Relaxed structures from a DFT study of W(NtBu)2(NMe2)2 adsorbed on a free monolayer of h-BN

They can include metastable forms and reference structures, such as a clean host or a free molecule. Learned potentials proposed many of the starting structures, and made any amorphous part.

A slab (B25C12H30N29W), relaxed in r2SCAN+rVV10 with the first atom held:
97
Lattice="12.5026 0 0 -6.2513 10.8276 0 0 0 24" pbc="T T F"
B 0 1.444 5.028
N 1.25 0.723 5.014
N 8.751 0.722 5.035
N 11.252 0.722 5.03
B 2.5 1.444 5.039
B 10.002 1.444 5.042
N 0 2.888 5.047
N 2.5 2.888 5.05
N -0.001 7.219 5.048
B 1.249 7.941 5.048
N -3.751 9.384 5.029
N 1.25 9.384 5.032
N 3.75 9.384 5.036
N 6.251 9.384 5.032
B -5.001 10.106 5.023
B -2.501 10.106 5.048
B 2.5 10.106 5.033
B 5.001 10.106 5.032
N 3.75 0.722 5.057
N 6.251 0.722 5.064
B 5.001 1.443 5.066
B 7.501 1.444 5.053
N 5.001 2.888 5.059
N 7.501 2.888 5.06
N 10.002 2.888 5.059
B -1.251 3.61 5.061
B 1.25 3.61 5.056
B 3.75 3.61 5.06
B 6.251 3.61 5.065
B 8.752 3.61 5.067
N -1.251 5.053 5.069
N 1.25 5.053 5.068
N 3.75 5.053 5.074
N 6.251 5.053 5.078
N 8.751 5.053 5.077
B -2.501 5.776 5.07
B -0.001 5.776 5.063
B 2.5 5.775 5.07
B 5.001 5.775 5.077
B 7.502 5.776 5.076
N -2.501 7.219 5.056
N 2.5 7.219 5.064
N 5.001 7.219 5.072
N 7.501 7.219 5.067
B -3.751 7.941 5.052
B -1.251 7.94 5.052
B 3.75 7.941 5.057
B 6.251 7.941 5.057
N -1.251 9.384 5.056
B 0 10.106 5.052
H 1.73 10.628 7.639
H -4.198 10.742 7.607
H 6.28 2.896 7.705
H 3.892 2.977 7.706
H -2.617 8.706 7.71
H 0.011 8.702 7.652
H 2.999 9.452 8.038
H -5.551 9.668 8.018
H 1.317 7.571 8.064
H -4.004 7.68 8.133
C -4.761 10.302 8.431
C -3.218 8.325 8.537
C 0.569 8.255 8.476
C 2.246 10.124 8.458
C 6.274 2.685 8.784
C 3.874 2.753 8.782
H 1.026 0.283 9
H 7.146 2.078 9.02
H 2.969 2.189 9.002
H 9.003 0.054 9.061
H -0.129 7.683 9.089
N 5.054 1.997 9.162
H -2.571 7.726 9.181
H 6.368 3.648 9.306
H 3.826 3.712 9.316
C 1.235 9.35 9.314
C -3.821 9.488 9.329
N 0.252 10.281 9.785
N -2.785 10.364 9.794
W 5.008 0.313 10.174
H 2.709 8.014 10.184
H 7.103 8.287 10.215
C 1.946 8.722 10.518
C -4.594 8.95 10.539
H 1.228 8.193 11.146
H 2.43 9.493 11.12
H -5.031 9.774 11.107
H -3.925 8.394 11.198
N 5.023 0.616 12.112
H 2.937 0.623 12.327
H 7.114 0.594 12.277
C 3.833 0.743 12.932
C 6.234 0.726 12.904
H 3.794 1.725 13.422
H 6.298 1.708 13.392
H -2.426 10.807 13.724
H 0 10.79 13.695

A slab (B25C12H30N29W), relaxed in r2SCAN+rVV10 with the first atom held:
97
Lattice="12.5026 0 0 -6.2513 10.8276 0 0 0 24" pbc="T T F"
B 0 1.444 5.028
N 2.501 7.219 4.949
N 5.002 7.219 4.942
B 3.752 7.941 4.937
N 3.751 9.384 4.938
N 1.25 0.722 5.032
N 3.751 0.722 5.017
N 6.251 0.722 4.985
N 8.752 0.722 4.977
N 11.252 0.722 5.011
B 2.501 1.444 5.02
B 5.001 1.444 5.003
B 7.502 1.443 4.99
B 10.002 1.443 5.001
N 0 2.888 5.021
N 2.501 2.888 4.999
N 5.001 2.888 5
N 7.502 2.887 5.006
N 10.002 2.887 5.014
B -1.25 3.609 5.008
B 1.251 3.609 4.999
B 3.75 3.61 4.984
B 6.251 3.609 4.999
B 8.752 3.609 5.008
N -1.25 5.053 4.987
N 1.251 5.053 4.976
N 3.751 5.053 4.952
N 6.251 5.053 4.988
N 8.752 5.053 5.004
B -2.501 5.774 4.994
B 0.001 5.775 4.982
B 2.501 5.775 4.957
B 5.001 5.775 4.96
B 7.501 5.775 4.996
N -2.5 7.218 4.996
N 0 7.218 4.981
N 7.502 7.218 4.996
B -3.751 7.94 5.005
B -1.249 7.94 4.99
B 1.251 7.94 4.969
B 6.251 7.94 4.978
N -3.75 9.384 5.019
N -1.25 9.384 4.993
N 1.251 9.384 4.965
N 6.251 9.384 4.997
B -5.001 10.106 5.02
B -2.5 10.106 5.012
B 0 10.106 4.98
B 2.501 10.106 4.958
B 5.001 10.106 4.982
H 3.72 6.718 7.501
H 2.245 4.616 7.564
H -1.202 5.878 7.598
H 0.982 10.562 7.558
H -1.718 8.205 7.702
H 3.261 9.374 7.654
H 5.117 5.708 7.928
H 8.003 1.262 8.031
H 3.661 3.646 8.019
H 10.247 0.107 8.077
C 4.292 6.302 8.331
C 7.541 0.346 8.408
C 2.841 4.257 8.406
C 3.524 10.035 8.482
C -0.957 5.871 8.669
H -0.18 5.128 8.841
C -1.489 8.21 8.778
H 4.706 7.13 8.908
H 6.65 0.614 8.979
H 2.205 3.629 9.034
H -1.112 9.195 9.045
N -0.512 7.184 9.096
H 4.245 9.515 9.115
C 3.382 5.445 9.213
H -1.863 5.561 9.21
H -2.433 8.039 9.313
C 2.272 10.389 9.287
N 2.265 6.221 9.671
N 1.615 9.194 9.734
H 5.019 4.333 10.108
W 1.147 7.526 10.089
H 9.412 1.32 10.201
C 4.164 4.933 10.428
C 8.909 0.401 10.511
H 4.527 5.773 11.022
H 8.02 0.669 11.085
H 3.523 4.315 11.06
H 3.33 10.663 11.159
N 0.874 7.425 12.03
H 1.296 5.374 12.164
H 0.474 9.468 12.28
C 0.997 6.202 12.803
C 0.522 8.555 12.87
H 0.045 5.943 13.287
H -0.451 8.399 13.354
H 1.749 6.32 13.596
H 1.268 8.692 13.666

A slab (B25C12H30N29W), relaxed in r2SCAN+rVV10 with the first atom held:
97
Lattice="12.5026 0 0 -6.2513 10.8276 0 0 0 24" pbc="T T F"
B 0 1.444 5.028
N 1.25 0.723 5.013
N 3.75 0.723 5.033
N 6.251 0.723 5.049
N 11.252 0.723 5.026
B 2.5 1.446 5.027
N 2.5 2.889 5.041
N -3.751 9.386 5.043
N -1.251 9.385 5.038
N 6.251 9.386 5.048
B -5.001 10.107 5.034
B -2.501 10.107 5.036
B 5 10.108 5.046
N 8.751 0.723 5.067
B 5.001 1.445 5.051
B 7.501 1.445 5.066
B 10.002 1.444 5.055
N 0 2.888 5.051
N 5.001 2.889 5.07
N 7.501 2.889 5.078
N 10.002 2.888 5.07
B -1.25 3.61 5.067
B 1.25 3.61 5.057
B 3.75 3.61 5.067
B 6.251 3.61 5.081
B 8.751 3.61 5.077
N -1.251 5.054 5.076
N 1.25 5.054 5.078
N 3.75 5.054 5.086
N 6.251 5.054 5.087
N 8.752 5.054 5.074
B -2.5 5.776 5.073
B 0 5.776 5.073
B 2.5 5.776 5.085
B 5.001 5.776 5.086
B 7.501 5.776 5.075
N -2.501 7.22 5.066
N -0.001 7.22 5.061
N 2.5 7.22 5.087
N 5.001 7.22 5.081
N 7.502 7.22 5.066
B -3.751 7.943 5.062
B -1.251 7.942 5.053
B 1.249 7.942 5.072
B 3.75 7.942 5.081
B 6.251 7.942 5.066
N 1.249 9.385 5.066
N 3.75 9.385 5.069
B -0.001 10.107 5.05
B 2.5 10.107 5.068
H 0.002 0.06 7.565
H 2.38 1.079 7.691
H 8.598 6.22 7.664
H 6.439 7.199 7.723
H -0.77 8.271 7.688
H -1.471 10.742 7.662
H -0.678 1.647 7.982
H 1.627 2.641 8.078
H 6.419 0.353 8.184
H 0.853 8.756 8.213
C -0.285 0.712 8.391
C 5.422 0.07 8.531
C 2.015 1.711 8.502
C -0.148 8.484 8.559
C 8.745 6.45 8.728
C 6.563 7.454 8.784
H -2.696 6.625 8.901
H 11.425 0.218 8.958
H 6.014 8.372 8.987
H 5.008 0.892 9.116
N 7.969 7.617 9.107
H 2.858 1.948 9.153
H -0.076 7.576 9.161
C 0.929 0.976 9.291
H 8.439 5.563 9.3
H 6.11 6.641 9.37
C -0.77 9.623 9.377
N -2.09 9.221 9.77
N -4.83 10.538 9.753
W -3.82 9.136 10.129
H 0.12 2.786 10.174
H 1.076 10.191 10.371
C 0.506 1.817 10.501
C 0.064 9.877 10.638
H -0.276 1.306 11.066
H 1.358 1.984 11.161
H 0.129 8.97 11.241
H -0.397 10.66 11.241
N -3.986 8.851 12.063
H -2.148 7.855 12.247
H 6.685 9.852 12.262
C -2.991 8.162 12.864
C -5.101 9.306 12.873
H -3.417 7.269 13.339
H 6.885 8.46 13.345
H -2.616 8.815 13.664
H -4.751 9.969 13.677

A slab (B25C12H30N29W), relaxed in r2SCAN+rVV10 with the first atom held:
97
Lattice="12.5026 0 0 -6.2513 10.8276 0 0 0 24" pbc="T T F"
B 0 1.444 5.028
N 1.251 0.722 5.044
N 11.253 0.722 5.011
B 10.004 1.443 5.031
N 0.001 2.887 5.036
N 10.004 2.887 5.022
B -1.249 3.609 5.033
B 8.753 3.609 5.041
N -1.25 5.053 5.043
N 8.753 5.053 5.036
B -2.5 5.775 5.036
N -2.499 7.219 5.038
B 5.002 10.107 5.049
N 3.752 0.722 5.083
N 6.253 0.722 5.092
N 8.753 0.722 5.063
B 2.501 1.444 5.065
B 5.002 1.444 5.089
B 7.503 1.444 5.076
N 2.502 2.887 5.067
N 5.002 2.887 5.089
N 7.503 2.888 5.066
B 1.251 3.609 5.058
B 3.752 3.609 5.079
B 6.253 3.609 5.081
N 1.252 5.053 5.065
N 3.752 5.053 5.079
N 6.253 5.053 5.085
B 0.001 5.774 5.062
B 2.502 5.775 5.074
B 5.003 5.775 5.086
B 7.504 5.775 5.064
N 0.001 7.218 5.074
N 2.502 7.218 5.082
N 5.003 7.219 5.087
N 7.503 7.218 5.071
B -3.749 7.94 5.059
B -1.25 7.94 5.065
B 1.251 7.94 5.083
B 3.752 7.941 5.083
B 6.253 7.941 5.077
N -3.75 9.384 5.069
N -1.249 9.384 5.083
N 1.252 9.384 5.089
N 3.752 9.384 5.073
N 6.253 9.384 5.063
B -5 10.106 5.059
B -2.499 10.106 5.078
B 0.001 10.106 5.09
B 2.502 10.106 5.076
H 1.408 6.306 7.644
H 0.195 1.116 7.675
H 9.791 3.688 7.662
H 2.659 4.268 7.668
H -2.16 6.191 7.664
H 10.986 1.402 8.029
H 8.095 4.046 8.047
H 8.63 6.521 7.995
H 5.375 10.571 8.019
C 11.85 0.783 8.278
C 9.085 3.862 8.475
C -2.901 6.318 8.455
C 1.259 6.234 8.73
C 2.519 4.19 8.755
H 2.496 3.136 9.028
H 0.301 6.691 8.977
H 9.04 2.96 9.088
H -2.612 7.18 9.059
H 3.396 4.655 9.23
N 1.291 4.848 9.158
H 2.057 6.818 9.211
C 9.547 5.053 9.32
H 1.767 0.362 9.488
C -0.311 0.916 9.764
N -1.638 4.806 9.831
H -5.545 9.825 9.881
C 0.912 0.05 10.091
N 0.01 2.286 10.053
H 7.576 5.467 10.131
W -0.11 4.035 10.272
H 10.129 1.101 10.392
H 4.494 10.264 10.427
C 8.586 5.263 10.495
C 10.998 0.481 10.62
H 1.178 0.15 11.144
H 8.559 4.372 11.125
H 8.911 6.107 11.107
H 11.232 0.595 11.68
N 0.167 4.394 12.182
H -1.036 6.11 12.239
H 1.365 2.702 12.503
C -0.411 5.514 12.9
C 0.97 3.555 13.051
H 0.373 6.162 13.316
H 1.814 4.117 13.473
H -1.027 5.162 13.739
H 0.369 3.181 13.893

The free adsorbate (C12H30N4W), relaxed in r2SCAN+rVV10:
47
C12H30N4W
W 0.017 0.626 0.321
C -3.498 -0.233 -1.451
C -2.559 -1.026 -0.533
C -1.957 -2.206 -1.3
C -3.335 -1.541 0.685
N -1.524 -0.143 -0.075
H -2.947 0.154 -2.31
H -3.932 0.61 -0.911
H -4.309 -0.869 -1.813
H -1.293 -2.777 -0.65
H -2.743 -2.87 -1.667
H -1.376 -1.847 -2.151
H -3.778 -0.708 1.233
H -2.665 -2.079 1.358
H -4.136 -2.215 0.373
C 1.834 -2.268 -1.385
C 2.492 -1.163 -0.556
C 3.195 -1.776 0.662
C 3.511 -0.404 -1.415
N 1.508 -0.227 -0.092
H 1.111 -2.813 -0.779
H 1.308 -1.836 -2.238
H 2.583 -2.972 -1.754
H 3.675 -0.997 1.256
H 2.471 -2.293 1.293
H 3.958 -2.491 0.346
H 3.014 0.051 -2.274
H 4.287 -1.08 -1.779
H 3.984 0.387 -0.831
C 1.279 3.004 -1.061
N 0.061 2.331 -0.652
C -1.121 3.074 -1.044
H 1.365 3.989 -0.581
H 2.152 2.412 -0.794
H 1.287 3.166 -2.148
H -1.143 4.062 -0.564
H -2.024 2.534 -0.765
H -1.135 3.237 -2.131
C -1.158 1.03 3.084
N 0.032 0.892 2.267
C 1.241 0.998 3.061
H -2.054 0.911 2.478
H -1.193 2.016 3.568
H -1.172 0.272 3.88
H 2.122 0.857 2.438
H 1.252 0.238 3.856
H 1.311 1.982 3.545
